Relaxed structures: amorphous SiO2/HfO2 with an oxide layer of 75% Gd and 25% Y

Each slab has the added oxide between SiO2 below and HfO2 above. Learned potentials melted, quenched and relaxed it. DFT then relaxed only its middle, for up to 12 steps.

A slab (Gd6Hf24O108Si24Y2), relaxed in r2SCAN:
164
Lattice="10.5 0 0 0 10.5 0 0 0 29" pbc="T T F"
O 4.413 2.258 5.239
O 3.94 5.146 5.289
O 2.058 3.404 5.428
O 4.41 7.723 5.543
O 5.436 10.142 5.63
O 2.868 0.084 5.7
O 1.858 6.798 5.699
O 9.622 7.086 5.747
Si 3.628 3.621 5.773
O 0.536 1.276 5.937
O 7.02 7.79 5.905
Si 4.308 0.776 5.988
Si 3.434 6.524 6.025
O 0.703 9.109 6.118
Si 5.616 8.594 6.194
O 10.113 3.799 6.269
Si 0.883 2.815 6.357
O 7.891 5.193 6.378
Si 0.564 7.515 6.375
Si 1.424 10.497 6.436
Si 8.194 6.815 6.499
Si 8.693 3.921 7.042
O 8.135 2.381 7.09
O 3.928 3.719 7.362
O 4.317 1.161 7.579
O 3.536 6.479 7.635
O 5.439 8.671 7.811
O 1.507 2.741 7.873
O 0.491 7.145 7.972
O 1.609 0.13 8.058
O 6.822 0.281 8.108
O 8.406 7.182 8.079
Si 4.563 2.6 8.316
Si 7.302 1.797 8.374
O 6.127 2.892 8.414
O 8.848 4.271 8.603
Si 1.221 1.483 8.861
Si 9.74 7.282 9.018
Si 6.03 9.64 8.961
Si 3.736 6.433 9.225
O 10.218 1.557 9.373
O 5.331 6.307 9.548
O 4.776 10.323 9.842
O 7.801 1.816 9.913
O 4.19 2.409 9.877
O 10.023 8.621 9.918
O 7.004 8.836 9.946
O 3.066 5.15 9.982
O 9.857 6.044 10.046
Si 8.888 4.78 10.113
O 3.086 7.719 10.066
O 2.136 1.161 10.207
Si 3.771 0.959 10.507
Si 9.23 1.946 10.602
O 7.445 5.145 10.702
O 9.569 3.559 10.949
Si 6.025 5.862 10.959
Si 7.223 8.434 11.516
Si 3.436 4.858 11.57
Si 2.493 7.667 11.581
Si 10.084 8.361 11.565
O 5.064 4.808 11.712
O 0.895 7.344 11.75
O 8.629 7.646 11.751
O 6.148 7.224 11.857
O 9.52 1.3 11.994
O 3.861 0.742 12.117
O 2.688 3.64 12.186
O 3.056 6.319 12.337
O 7.063 9.711 12.427
O 2.754 8.965 12.517
Gd 0.769 2.746 12.655
O 10.318 9.402 12.707
Si 2.976 10.443 13.268
O 0.292 4.629 13.627
O 1.759 0.896 13.729
Gd 9.05 0.116 14.056
Gd 1.219 6.452 14.177
Gd 6.06 9.289 14.363
O 10.043 2.197 14.507
O 3.843 10.075 14.617
O 8.092 8.536 14.702
O 6.815 0.706 14.852
Gd 9.289 4.141 15.233
O 10.022 6.352 15.545
O 2.903 6.537 15.557
Gd 5.025 1.775 15.706
O 2.946 2.606 15.676
Hf 1.116 1.738 15.785
O 7.404 5.441 15.809
O 10.437 10.457 15.857
Hf 8.354 7.186 16.07
O 0.561 3.601 16.566
Y 3.435 8.412 16.572
O 5.766 8.809 16.573
O 5.434 3.548 16.82
Y 3.317 4.611 16.968
O 1.394 8.581 17.472
O 8.587 8.662 17.545
O 5.248 0.784 17.646
O 1.391 0.972 17.636
O 8.585 3.565 17.608
O 5.086 5.955 17.682
O 8.49 0.681 17.809
Hf 6.78 4.713 17.805
O 1.54 5.748 17.936
O 8.644 6.083 17.905
Hf 10.399 9.931 17.875
Hf 6.83 9.935 17.976
Hf 10.297 4.74 18.2
O 3.277 3.099 18.743
O 3.557 8.252 18.714
Hf 8.523 2.081 19.205
O 6.665 3.155 19.2
Hf 1.658 7.302 19.197
Hf 4.965 1.96 19.268
O 6.7 8.427 19.288
Hf 1.684 1.94 19.353
O 10.461 3.18 19.378
Hf 5.029 7.048 19.351
Hf 8.596 7.432 19.386
O 10.336 8.461 19.419
O 6.787 0.667 19.741
O 10.347 0.666 19.689
O 6.828 5.876 19.716
O 3.318 0.786 19.835
O 10.285 5.98 19.823
O 3.314 6.04 19.868
O 1.565 1.878 21.407
O 5.066 1.875 21.405
O 8.567 1.875 21.405
O 1.565 7.128 21.414
O 5.065 7.126 21.409
O 8.57 7.125 21.412
O 1.567 4.602 21.607
O 5.066 4.601 21.605
O 8.569 4.6 21.605
O 5.068 9.85 21.602
O 8.571 9.849 21.604
O 1.568 9.851 21.604
Hf 3.318 0.465 21.89
Hf 6.82 0.463 21.889
Hf 10.319 0.465 21.891
Hf 3.317 5.716 21.897
Hf 6.819 5.714 21.896
Hf 10.318 5.716 21.898
Hf 1.567 3.128 22.993
Hf 5.067 3.126 22.991
Hf 8.568 3.126 22.991
Hf 1.568 8.381 22.997
Hf 5.068 8.379 22.993
Hf 8.57 8.378 22.995
O 3.32 1.834 23.36
O 6.817 1.834 23.358
O 10.315 1.833 23.363
O 3.316 4.274 23.42
O 6.817 4.274 23.418
O 10.318 4.274 23.421
O 3.323 7.085 23.369
O 6.815 7.086 23.364
O 10.316 7.083 23.373
O 3.317 9.527 23.417
O 6.819 9.527 23.416
O 10.32 9.525 23.42

A slab (Gd6Hf24O108Si24Y2), relaxed in r2SCAN:
164
Lattice="10.5 0 0 0 10.5 0 0 0 29" pbc="T T F"
O 0.461 9.756 5.031
O 0.655 1.933 5.136
O 9.621 7.134 5.226
O 3.019 0.403 5.464
O 9.746 4.379 5.53
Si 1.363 0.512 5.64
Si 9.87 8.713 5.725
O 8.379 9.39 5.715
Si 10.28 2.947 6.121
O 5.738 10.232 6.144
Si 9.252 5.818 6.174
Si 4.124 10.233 6.521
O 7.651 5.815 6.58
O 3.642 8.702 6.582
O 8.962 2.128 6.659
O 4.944 6.432 6.658
Si 7.14 9.61 6.772
O 2.16 6.698 7.121
O 0.056 8.493 7.178
O 1.25 0.537 7.257
Si 3.674 7.267 7.293
O 0.745 3.134 7.437
Si 6.43 6.566 7.372
O 6.796 8.162 7.435
O 10.139 5.967 7.53
Si 0.728 7.141 7.773
O 7.773 0.113 7.885
O 4.055 0.388 8.015
Si 8.644 1.46 8.111
Si 0.999 1.764 8.293
O 10.055 1.342 8.946
O 6.143 5.999 8.894
O 3.961 7.389 8.888
O 7.659 2.373 9.077
O 2.313 1.985 9.194
Si 3.791 1.301 9.317
O 0.907 7.364 9.321
O 4.982 2.382 9.527
Si 5.184 6.902 9.903
O 6.415 0.341 10.076
Si 6.464 1.954 10.111
O 5.737 8.312 10.434
O 3.747 0.36 10.644
O 8.18 8.987 10.696
Si 1.285 7.541 10.825
Si 6.639 9.531 10.97
O 2.517 8.587 11.101
O 4.919 6.018 11.256
O 1.264 0.494 11.397
O 6.638 2.493 11.633
O 0.115 8.38 11.586
Si 2.635 10.169 11.563
O 1.584 6.238 11.675
O 10.352 2.755 11.823
Si 9.22 9.072 11.896
Si 0.16 1.289 12.275
O 9.419 0.149 12.352
O 6.454 9.932 12.499
O 8.722 5.638 12.649
Gd 0.213 4.76 12.787
Si 5.304 5.838 12.851
O 2.99 9.99 13.117
Si 6.326 2.782 13.22
O 5.823 4.358 13.284
O 6.495 6.887 13.269
O 8.672 8.366 13.263
Si 8.114 6.797 13.535
Gd 2.12 7.756 13.555
O 3.996 6.236 13.764
O 0.518 1.28 13.897
O 5.071 1.949 13.87
O 0.299 6.616 14.025
O 2.295 3.45 14.068
Gd 5.007 10.168 14.127
O 7.585 2.411 14.215
Gd 8.569 0.159 14.574
Si 1.107 2.606 14.743
O 10.339 3.615 14.885
O 0.854 9.005 15.02
O 8.397 6.724 15.19
O 6.804 9.492 15.17
O 3.62 8.532 15.253
Y 3.924 2.751 15.716
Hf 3.83 6.622 15.814
Hf 10.414 7.45 15.768
O 1.835 6.509 15.949
O 1.859 1.894 16.01
O 4.521 0.466 16.214
O 5.769 6.597 16.203
Gd 2.253 10.206 16.193
Y 8.649 3.398 16.275
O 9.034 1.281 16.387
Hf 7.224 8.034 16.395
O 9.066 8.995 16.461
O 3.954 4.722 16.842
O 6.907 4.12 17.719
O 10.278 3.837 17.773
O 0.06 6.99 17.791
O 4.004 2.1 17.944
O 6.906 9.492 17.883
Hf 8.764 0.13 18.021
Gd 1.638 5.384 17.956
O 3.704 6.984 17.966
O 0.581 10.422 17.951
Hf 5.547 5.583 18.135
Hf 5.21 0.365 18.214
O 7.015 1.437 18.204
O 7.133 6.91 18.168
O 3.127 9.946 18.361
Si 1.701 10.393 19.114
Hf 6.887 2.979 19.502
O 1.821 3.805 19.54
O 8.905 9.133 19.457
O 9.255 1.331 19.617
Hf 10.291 3.049 19.604
O 5.138 4.107 19.599
Hf 10.378 7.724 19.644
Hf 3.547 8.045 19.632
O 5.207 9.235 19.625
Hf 3.553 2.852 19.674
Hf 7.058 8.146 19.666
O 1.885 1.24 19.999
O 8.582 3.856 19.988
O 1.742 6.585 19.982
O 5.287 6.711 20.018
O 1.572 9.065 20.015
O 5.215 1.452 20.077
O 8.767 6.72 20.187
O 0.024 2.517 21.718
O 3.521 2.519 21.715
O 7.022 2.52 21.715
O 0.026 7.77 21.711
O 3.524 7.769 21.713
O 7.026 7.77 21.712
O 0.02 5.242 21.912
O 3.524 5.242 21.911
O 7.021 5.242 21.91
O 0.023 10.491 21.911
O 3.523 10.492 21.908
O 7.025 10.494 21.91
Hf 1.773 1.106 22.199
Hf 5.274 1.106 22.197
Hf 8.775 1.107 22.201
Hf 1.772 6.356 22.195
Hf 5.273 6.357 22.197
Hf 8.771 6.356 22.198
Hf 0.022 3.77 23.302
Hf 3.522 3.769 23.3
Hf 7.02 3.769 23.3
Hf 0.023 9.017 23.299
Hf 3.523 9.02 23.297
Hf 7.024 9.02 23.297
O 1.773 2.474 23.672
O 5.272 2.473 23.67
O 8.774 2.475 23.672
O 1.772 4.915 23.723
O 5.272 4.916 23.724
O 8.769 4.915 23.726
O 1.772 7.724 23.666
O 5.275 7.725 23.668
O 8.773 7.725 23.669
O 1.774 10.165 23.725
O 5.272 10.166 23.722
O 8.772 10.166 23.727

A slab (Gd6Hf24O108Si24Y2), relaxed in r2SCAN:
164
Lattice="10.5 0 0 0 10.5 0 0 0 30" pbc="T T F"
O 3.448 8.718 5.498
O 6.03 9.548 5.628
O 0.634 7.739 5.653
O 8.596 8.468 5.987
O 4.009 0.845 6.095
Si 2.166 7.961 6.224
Si 4.506 9.771 6.209
O 7.993 0.663 6.26
O 9.42 3.087 6.378
Si 7.485 9.611 6.401
O 9.349 5.873 6.47
O 2.666 6.396 6.45
Si 9.773 7.464 6.543
O 10.472 0.589 6.644
O 3.148 3.468 6.562
Si 9.185 1.55 6.938
Si 3.411 1.947 7.157
Si 9.834 4.478 7.183
Si 2.521 4.906 7.158
O 0.948 4.583 7.332
O 1.863 9.152 7.338
Si 1.078 0.036 7.7
O 2.069 1.305 7.815
O 4.611 9.432 7.807
O 7.209 9.273 7.964
O 10.144 7.732 8.119
O 8.902 1.745 8.538
O 4.399 2.02 8.455
O 3.348 5.159 8.516
O 9.188 4.302 8.672
O 6.684 3.27 8.78
Si 5.838 8.989 8.762
O 0.243 10.16 9.04
Si 8.251 3.08 9.203
O 5.655 7.423 9.15
Si 5.372 2.663 9.546
Si 10.126 8.716 9.458
Si 3.573 4.996 10.149
O 8.6 8.891 10.066
O 5.659 9.758 10.126
O 4.414 3.636 10.388
O 7.383 5.638 10.434
Si 6.103 6.664 10.524
O 6.023 1.691 10.656
O 8.344 3.172 10.816
O 0.434 8.261 10.793
O 2.129 4.966 10.885
O 4.641 6.033 10.855
Si 5.77 0.267 11.358
Si 8.37 4.721 11.419
O 9.98 5.048 11.445
O 0.892 2.687 11.529
Si 7.917 8.878 11.52
O 6.731 7.745 11.639
Si 0.924 4.315 11.813
O 7.222 10.277 12.059
O 0.437 0.031 12.232
Si 0.271 8.89 12.321
O 4.61 0.242 12.398
Si 0.778 1.555 12.736
O 9.079 8.652 12.664
O 7.653 4.642 12.836
O 1.248 4.583 13.383
O 1.122 8.115 13.381
O 2.13 1.631 13.652
O 10.127 2.157 13.727
O 4.126 6.134 13.769
Gd 7.891 2.431 13.876
O 5.667 2.781 14.103
Gd 5.853 5.049 14.24
Gd 4.234 1.175 14.28
Gd 2.167 6.376 14.345
Y 7.486 8.969 14.663
O 8.016 0.584 15.092
O 5.471 9.713 15.065
Y 1.243 3.027 15.268
O 7.967 4.099 15.389
O 6.691 6.973 15.573
O 9.798 6.296 15.834
O 2.981 9.707 15.819
O 2.382 4.823 16.02
Si 9.069 4.907 16.215
O 3.158 2.22 16.338
Si 4.532 9.425 16.331
O 8.555 8.772 16.44
O 5.075 5.239 16.462
O 0.638 1.157 16.55
O 10.181 3.786 16.736
Si 5.714 6.689 16.825
Gd 9.007 0.374 16.993
O 4.676 7.951 16.996
Hf 2.34 0.506 17.171
O 4.623 0.197 17.365
Hf 3.61 4.073 17.392
Hf 9.584 7.519 17.586
O 8.499 5.297 17.735
O 0.201 9.17 17.772
O 5.364 3.147 18.182
O 7.206 10.341 18.309
O 6.285 6.416 18.368
O 1.974 3.473 18.483
O 0.437 6.167 18.552
O 7.655 2.321 18.682
Hf 10.408 4.226 18.736
Hf 7.012 4.279 18.793
Hf 5.711 1.17 18.855
O 2.269 9.86 18.866
O 3.84 5.442 19.004
O 8.97 8.291 19.398
O 0.009 2.314 19.522
O 3.721 1.466 19.786
Hf 0.272 9.548 19.76
O 5.29 9.876 19.84
O 8.765 4.14 19.975
Gd 2.064 6.284 20.044
Hf 7.437 9.506 20.117
O 9.201 0.215 20.239
Hf 5.263 6.448 20.155
Hf 2.003 2.464 20.251
O 3.775 7.772 20.447
Hf 8.641 2.152 20.461
Hf 3.454 9.776 20.454
O 6.18 4.656 20.572
O 6.805 1.06 20.746
O 1.387 0.622 20.837
O 1.22 4.332 20.761
O 6.541 7.821 20.815
O 1.106 8.13 20.791
O 2.569 2.643 22.401
O 7.819 2.633 22.402
O 2.572 6.131 22.395
O 7.821 6.135 22.398
O 2.571 9.634 22.4
O 7.822 9.629 22.401
O 0.042 2.637 22.592
O 5.294 2.632 22.594
O 0.045 6.135 22.588
O 5.296 6.132 22.591
O 0.047 9.638 22.594
O 5.296 9.631 22.592
Hf 1.16 0.888 22.884
Hf 6.41 0.882 22.885
Hf 1.163 4.386 22.882
Hf 6.411 4.384 22.884
Hf 1.163 7.884 22.879
Hf 6.414 7.882 22.885
Hf 3.826 2.634 23.983
Hf 9.076 2.634 23.985
Hf 3.827 6.132 23.98
Hf 9.079 6.133 23.982
Hf 3.827 9.631 23.982
Hf 9.077 9.632 23.983
O 2.533 0.889 24.354
O 4.973 0.88 24.407
O 7.783 0.883 24.355
O 10.224 0.885 24.41
O 2.534 4.39 24.357
O 4.976 4.383 24.408
O 7.785 4.386 24.355
O 10.226 4.385 24.407
O 2.535 7.883 24.351
O 4.976 7.882 24.408
O 7.786 7.884 24.358
O 10.227 7.883 24.404

A slab (Gd6Hf24O108Si24Y2), relaxed in r2SCAN:
164
Lattice="10.5 0 0 0 10.5 0 0 0 29" pbc="T T F"
O 6.463 9.793 5.205
O 0.962 0.732 5.258
O 8.982 10.395 5.265
O 8.366 7.775 5.442
O 3.79 0.089 5.486
O 9.45 2.54 5.506
O 7.145 3.904 5.585
O 9.337 5.275 5.815
Si 7.912 9.303 5.783
Si 9.97 1.032 5.866
O 4.889 5.607 5.888
O 4.597 8.189 5.933
Si 5.062 9.721 6.043
Si 2.286 0.317 6.122
O 4.737 3.018 6.128
Si 8.681 3.822 6.153
Si 5.747 4.28 6.32
Si 9.066 6.73 6.497
Si 4.341 6.861 6.793
O 0.046 7.358 6.827
O 1.889 9.407 6.834
O 2.49 1.681 6.996
O 2.732 6.909 7.139
Si 3.699 2.698 7.318
Si 1.471 7.931 7.391
O 7.829 9.237 7.417
O 9.979 0.842 7.481
O 5.452 10.163 7.582
O 8.748 3.639 7.773
O 8.011 6.479 7.757
O 3.157 4.156 7.858
O 6.177 4.528 7.871
O 5.326 6.929 8.103
O 4.516 2.015 8.537
O 0.675 4.201 8.497
Si 6.609 5.971 8.478
Si 6.807 9.943 8.472
O 7.718 0.759 8.816
Si 9.331 0.718 8.938
Si 9.753 3.644 9.044
O 1.358 8.197 8.964
Si 2.128 4.185 9.2
O 9.708 2.128 9.742
O 9.871 9.873 9.667
O 6.255 9.469 9.911
O 2.565 2.834 10.036
Si 4.094 2.178 10.1
O 6.909 6.088 10.051
Si 0.425 8.683 10.172
O 9.546 4.689 10.275
O 1.726 5.362 10.315
O 10.193 7.249 10.626
O 4.307 0.712 10.786
O 4.954 3.299 10.869
Si 0.195 5.712 10.897
Si 5.756 0.004 11.121
O 6.811 1.15 11.427
O 1.165 9.201 11.467
Si 6.589 6.002 11.63
O 4.985 5.755 11.876
Si 5.281 4.134 12.214
O 6.956 4.486 12.236
Gd 8.651 1.471 12.43
O 5.727 9.473 12.407
O 8.452 9.582 12.38
O 0.102 5.444 12.482
O 7.227 7.222 12.494
Si 7.126 8.814 12.908
Gd 10.478 9.001 13.217
O 10.476 0.645 13.379
O 4.657 3.572 13.534
Si 0.462 5.673 14.068
O 1.074 7.188 14.179
O 7.802 1.897 14.386
O 7.26 8.921 14.536
O 1.496 4.589 14.592
O 9.524 5.642 14.914
Gd 3.414 3.853 15.263
Y 0.751 0.826 15.354
O 2.63 9.934 15.395
Gd 8.234 3.75 15.634
Y 6.945 0.402 15.733
O 2.646 1.827 15.747
O 4.047 6.013 15.742
Gd 8.097 7.257 15.739
Gd 2.637 7.736 15.695
O 10.341 9.222 15.749
Si 3.75 0.547 16.029
O 5.045 1.721 15.975
O 6.79 5.577 15.997
O 10 2.426 16.122
O 4.964 9.754 16.055
Hf 5.292 5.958 17.286
O 6.919 3.263 17.386
O 1.264 7.373 17.512
O 6.507 7.771 17.458
O 8.642 10.496 17.452
O 4.225 4.079 17.652
O 1.331 4.228 17.72
O 9.16 7.416 17.714
O 3.923 7.631 17.734
O 3.664 0.497 17.762
O 0.802 0.637 17.761
O 9.247 4.286 17.773
Hf 10.311 9.286 17.787
O 6.255 0.5 17.919
Hf 0.063 2.597 18.009
Hf 5.269 2.286 18.062
Hf 5.161 9.263 18.095
Hf 0.067 5.83 18.211
O 6.694 5.681 18.987
Hf 7.768 3.956 19.192
Hf 2.76 4.123 19.241
Hf 7.75 7.475 19.241
Hf 7.777 0.442 19.26
Hf 2.333 0.537 19.288
Hf 2.582 7.524 19.277
O 1.375 9.227 19.261
O 9.192 2.227 19.513
O 1.501 2.387 19.466
O 6.637 2.298 19.63
O 1.408 5.847 19.646
O 6.631 9.182 19.554
O 3.956 2.349 19.666
O 3.915 5.819 19.674
O 9.178 5.854 19.747
O 3.874 9.306 19.717
O 9.18 9.275 19.65
O 2.778 0.545 21.347
O 8.031 0.551 21.332
O 8.031 4.046 21.333
O 2.781 7.533 21.346
O 8.034 7.544 21.33
O 2.779 4.034 21.353
O 0.056 0.547 21.542
O 5.302 0.547 21.53
O 0.057 4.045 21.545
O 5.304 4.045 21.536
O 0.059 7.547 21.537
O 5.305 7.543 21.526
Hf 4.184 2.295 21.832
Hf 9.441 2.297 21.824
Hf 4.186 5.793 21.831
Hf 9.442 5.797 21.82
Hf 4.188 9.293 21.823
Hf 9.443 9.296 21.821
Hf 1.524 0.543 22.933
Hf 6.772 0.547 22.915
Hf 1.522 4.042 22.937
Hf 6.776 4.047 22.918
Hf 1.524 7.542 22.931
Hf 6.775 7.546 22.912
O 2.815 2.287 23.311
O 8.062 2.3 23.29
O 2.814 5.791 23.305
O 8.063 5.8 23.284
O 2.815 9.288 23.294
O 5.624 9.296 23.345
O 8.063 9.297 23.282
O 0.372 2.294 23.361
O 5.623 2.296 23.352
O 0.371 5.797 23.358
O 5.624 5.8 23.352
O 0.373 9.294 23.359

A slab (Gd6Hf24O108Si24Y2), relaxed in r2SCAN:
164
Lattice="10.5 0 0 0 10.5 0 0 0 29" pbc="T T F"
O 3.967 4.629 5.016
O 3.258 1.998 5.251
O 1.226 3.705 5.307
O 4.621 7.228 5.349
Si 2.859 3.557 5.611
O 6.643 5.344 5.679
Si 5.016 5.669 5.763
O 6.356 9.007 6.013
O 9.648 1.973 6.079
O 9.304 4.615 6.059
O 8.404 7.239 6.117
O 3.869 9.921 6.068
O 8.76 9.915 6.24
Si 10.417 3.417 6.29
Si 4.815 8.59 6.283
Si 8.084 5.656 6.444
Si 3.644 0.997 6.498
Si 7.81 8.662 6.645
Si 8.967 0.831 7.028
O 5.014 1.647 7.086
O 2.965 3.715 7.222
O 4.716 5.544 7.341
O 2.458 1.23 7.64
O 7.546 1.38 7.586
O 0.539 3.223 7.808
O 4.599 8.04 7.812
O 2.336 6.853 7.996
O 8.011 5.58 8.072
Si 6.07 1.26 8.233
Si 2.073 2.758 8.174
Si 3.93 6.607 8.238
O 9.85 0.458 8.322
O 7.625 8.585 8.278
O 5.637 10.237 8.602
O 10.43 6.488 8.796
O 0.984 8.976 8.888
Si 1.237 7.41 9.079
Si 9.151 5.637 9.218
O 6.045 2.361 9.414
Si 6.562 9.12 9.411
Si 0.342 10.439 9.503
O 2.671 3.316 9.609
O 9.502 4.098 9.721
O 3.987 5.827 9.701
O 1.184 1.303 9.825
O 5.906 7.857 10.124
Si 3.43 4.475 10.449
O 1.722 6.998 10.58
O 7.167 10.065 10.63
O 8.539 5.996 10.753
Si 6.085 2.912 10.909
O 10.232 10.001 10.951
O 4.863 3.966 11.058
Si 8.871 4.378 11.218
O 7.303 3.906 11.316
Gd 5.953 6.256 11.486
Gd 1.214 2.607 11.672
O 2.424 4.511 11.701
O 6.067 1.701 11.924
Si 6.481 0.118 11.99
Si 2.452 7.233 12.014
O 2.553 8.863 12.024
O 5.002 9.947 12.16
O 2.447 0.774 12.342
O 9.85 3.856 12.328
O 3.889 6.564 12.341
Si 3.481 10.07 12.681
Gd 0.574 9.988 12.901
O 7.522 0.049 13.216
O 1.506 6.772 13.259
O 6.809 6.96 13.29
O 10.172 1.395 13.801
O 1.94 2.938 13.906
Y 2.98 4.899 13.882
O 4.976 4.142 14.009
O 3.405 9.793 14.253
Hf 8.266 1.302 14.597
O 7.36 3.044 14.569
Si 7.217 6.861 14.805
O 0.479 9.107 15.008
Si 6.125 3.962 15.092
O 8.762 6.89 15.13
Y 0.307 6.969 15.07
Hf 0.664 2.699 15.351
O 1.038 4.781 15.482
O 6.548 5.533 15.56
O 6.452 8.022 15.783
O 8.341 10.002 15.792
O 5.93 0.196 15.926
O 3.427 5.815 16.093
O 9.477 1.843 16.153
Gd 3.801 10.463 16.173
O 1.715 1.229 16.445
Si 6.914 9.518 16.384
O 5.648 3.367 16.528
Gd 10.327 10.265 16.684
Hf 1.942 5.218 17.249
Gd 5.12 6.61 17.207
O 0.781 6.844 17.342
O 3.883 8.664 17.471
O 0.845 3.412 17.572
O 4.003 1.369 18.015
O 6.952 9.224 17.989
O 3.301 3.854 18.225
Hf 2.12 1.826 18.406
Hf 5.349 2.782 18.36
O 10.155 8.975 18.521
O 6.272 5.257 18.707
O 9.308 5.28 18.763
O 0.009 1.429 18.946
O 6.51 1.35 18.992
O 3.562 6.482 18.992
Hf 10.405 7.013 19.182
O 2.093 10.377 19.186
Hf 3.274 8.604 19.308
Hf 10.355 3.604 19.361
O 1.237 5.278 19.479
Hf 6.756 10.097 19.754
Hf 3.227 4.743 20.023
Hf 7.668 5.351 19.981
Hf 0.012 10.245 19.999
O 8.549 7.256 20.146
O 1.733 2.947 20.175
O 8.531 3.426 20.23
O 4.866 3.453 20.228
O 1.44 8.033 20.19
O 5.074 8.79 20.154
O 8.592 10.159 20.33
O 3.321 1.254 21.781
O 6.818 1.256 21.779
O 10.316 1.254 21.776
O 3.321 6.504 21.779
O 6.814 6.505 21.781
O 10.319 6.503 21.776
O 3.322 3.781 21.972
O 6.815 3.782 21.973
O 10.32 3.779 21.971
O 3.321 9.031 21.972
O 6.817 9.033 21.971
O 10.319 9.031 21.971
Hf 1.571 2.665 22.259
Hf 5.068 2.664 22.263
Hf 8.568 2.666 22.261
Hf 1.569 7.917 22.258
Hf 5.069 7.914 22.262
Hf 8.568 7.917 22.26
Hf 3.321 0 23.363
Hf 6.82 0.002 23.363
Hf 10.32 0.004 23.36
Hf 3.321 5.251 23.363
Hf 6.818 5.25 23.365
Hf 10.32 5.251 23.36
O 1.565 1.297 23.733
O 5.073 1.295 23.739
O 8.571 1.296 23.735
O 1.566 6.545 23.729
O 5.069 6.544 23.737
O 8.571 6.542 23.73
O 1.572 4.103 23.786
O 5.067 4.101 23.794
O 8.568 4.101 23.787
O 1.572 9.355 23.784
O 5.07 9.352 23.79
O 8.568 9.353 23.786

A slab (Gd6Hf24O108Si24Y2), relaxed in r2SCAN:
164
Lattice="10.5 0 0 0 10.5 0 0 0 29" pbc="T T F"
O 2.502 4.258 5.003
O 5.231 5.897 5.225
O 10.445 3.09 5.421
Si 3.899 4.96 5.652
O 7.493 2.953 5.846
O 7.966 6.501 5.881
Si 1.437 3.488 6.016
O 4.702 3.563 5.98
Si 9.06 3.06 6.361
Si 6.396 6.218 6.369
O 0.376 6.528 6.394
O 3.147 6.063 6.625
O 2.119 2.193 6.68
Si 6.14 3.351 6.729
Si 9.309 6.097 6.764
O 9.16 4.525 7.006
O 5.918 7.503 7.224
O 6.425 4.864 7.306
Si 1.668 5.991 7.315
O 9.197 1.808 7.395
O 1.319 4.409 7.375
O 5.834 2.175 7.798
O 3.481 0.656 8.044
O 5.696 10.062 7.963
Si 2.323 1.757 8.232
O 9.209 6.753 8.213
Si 6.169 8.598 8.384
Si 5.029 0.92 8.463
O 7.749 8.847 8.575
O 0.892 1.212 8.754
O 1.892 6.64 8.795
Si 9.854 1.72 8.877
O 2.899 2.822 9.315
Si 8.889 7.881 9.271
O 8.966 0.651 9.688
O 9.841 3.119 9.722
O 5.476 8.122 9.771
O 10.426 8.182 9.81
O 4.936 1.325 10.062
Si 0.929 6.887 10.113
O 0.145 5.509 10.441
Si 3.634 2.165 10.63
O 8.209 7.264 10.606
Si 10.139 4.082 11.006
O 4.952 5.846 11.054
O 2.607 1.064 11.248
Si 5.261 7.413 11.187
Si 8.92 0.534 11.302
O 1.804 7.202 11.432
O 3.919 3.375 11.646
O 8.051 9.711 11.621
O 6.412 3.775 11.689
O 10.467 0.413 11.768
O 8.184 1.777 11.971
O 0.737 3.358 11.978
O 8.87 4.285 11.989
Si 5.029 4.519 12.047
Si 8.041 8.132 11.958
O 4.113 8.187 12.048
Si 1.503 0.472 12.262
O 6.477 7.716 12.306
Si 7.704 3.245 12.516
Si 2.56 8.028 12.591
O 1.911 9.491 12.705
O 9.116 7.897 13.107
O 4.809 5.035 13.549
O 1.514 1.425 13.587
Si 0.954 2.997 13.55
O 7.358 3.149 14.056
O 2.808 7.436 14.066
O 1.903 4.03 14.304
Gd 5.156 7.728 14.357
O 10.222 2.829 14.598
O 7.334 7.07 15.052
Hf 9.184 7.802 15.065
Gd 3.868 3.99 15.338
O 0.173 6.626 15.412
O 3.796 1.707 15.45
O 4.692 9.546 15.594
Y 0.46 1.005 15.937
O 9.484 9.549 15.88
O 2.144 9.991 15.999
Si 3.635 0.229 16.076
Gd 7.28 2.41 16.106
Gd 0.166 4.51 16.097
O 4.865 6.494 16.056
Y 2.287 7.244 16.286
O 5.77 4.072 16.64
O 8.434 4.705 16.729
O 2.349 5.082 16.724
Hf 6.741 5.998 16.669
O 9.111 1.614 16.796
O 6.884 0.381 17.02
O 7.398 7.702 17.633
O 3.769 0.323 17.746
Hf 8.703 10.313 17.732
O 0.932 2.742 17.823
O 0.238 0.217 18.034
O 0.756 7.713 17.958
Gd 5.509 9.37 17.995
O 3.592 7.973 18.067
O 3.752 2.919 18.272
O 0.13 5.084 18.384
Gd 1.96 9.531 18.473
O 7.253 2.797 18.56
Hf 5.464 3.939 18.653
Hf 2.158 4.316 18.671
Hf 8.722 4.426 18.831
O 6.805 5.503 18.764
O 4.1 5.323 18.98
O 7.366 9.648 19.216
O 8.989 0.85 19.563
Hf 0.33 1.732 19.589
Hf 0.28 6.893 19.729
Hf 7.527 7.553 19.722
O 5.273 0.356 19.819
Hf 3.693 1.576 19.803
Hf 7.072 1.244 19.947
O 8.909 6.021 19.945
Hf 3.65 7.036 19.855
O 1.996 0.587 19.999
O 1.957 5.8 20.019
O 5.525 7.94 20.141
O 9.395 3.218 20.24
O 2.05 3.062 20.278
O 2.044 8.269 20.319
O 9.303 8.373 20.272
O 5.49 2.871 20.352
O 0.333 1.84 21.918
O 3.83 1.84 21.918
O 7.332 1.843 21.917
O 0.334 7.091 21.92
O 3.831 7.091 21.921
O 7.335 7.092 21.92
O 0.338 4.368 22.115
O 3.837 4.367 22.114
O 7.337 4.369 22.112
O 0.336 9.616 22.114
O 3.836 9.616 22.114
O 7.336 9.618 22.111
Hf 2.086 3.252 22.404
Hf 5.587 3.254 22.402
Hf 9.087 3.254 22.402
Hf 2.086 8.503 22.406
Hf 5.586 8.504 22.403
Hf 9.086 8.504 22.404
Hf 0.337 0.589 23.502
Hf 3.837 0.59 23.502
Hf 7.337 0.59 23.5
Hf 0.338 5.839 23.504
Hf 3.838 5.837 23.504
Hf 7.338 5.838 23.503
O 2.083 1.882 23.877
O 5.584 1.883 23.873
O 9.084 1.883 23.873
O 2.089 4.69 23.929
O 5.589 4.692 23.928
O 9.088 4.692 23.928
O 2.083 7.132 23.879
O 5.584 7.133 23.876
O 9.086 7.133 23.877
O 2.087 9.941 23.928
O 5.588 9.942 23.927
O 9.086 9.942 23.928
